Relaxed surfaces of MgC2Si2 (P63/mmc)

Miller indices refer to the conventional cell with roughly a = 3.0 Å, c = 13.9 Å. A slab's termination, or an adsorbate's site, needn't be the most stable one. Unless it was free, the lattice is the bulk crystal's, which may come from another functional.

A (0001) slab (8 C, 4 Mg and 8 Si atoms), relaxed in r2SCAN:
20
Lattice="3.0536 0 0 0 5.289 0 0 0 28.2396" pbc="T T F"
Mg 0 0.108 7.417
C 1.527 4.455 8.798
C 0 1.735 8.883
Si 0 3.498 9.355
Si 1.527 0.92 9.511
Si 0 3.529 11.816
Si 1.527 0.879 11.88
C 1.527 4.401 12.535
C 0 1.77 12.55
Mg 1.527 2.655 14.11
Mg 0 5.278 14.129
C 1.527 0.875 15.689
C 0 3.532 15.705
Si 0 1.765 16.359
Si 1.527 4.405 16.423
Si 0 1.724 18.729
Si 1.527 4.435 18.885
C 1.527 0.91 19.357
C 0 3.478 19.442
Mg 1.527 2.537 20.822

A (0001) slab (4 C, 2 Mg and 4 Si atoms), relaxed in r2SCAN with the first 4 atoms held:
10
Lattice="3.0536 0 0 -1.5268 2.6445 0 0 0 26.6532" pbc="T T F"
Si 1.527 0.882 11.837
C 0 1.763 12.533
Mg 0 0 14.12
C 1.527 0.882 15.706
Mg 0 0 7.091
C 0 1.763 8.769
Si 1.527 0.882 9.444
Si 0 1.763 16.39
Si 0 1.763 18.922
C 1.527 0.882 19.147
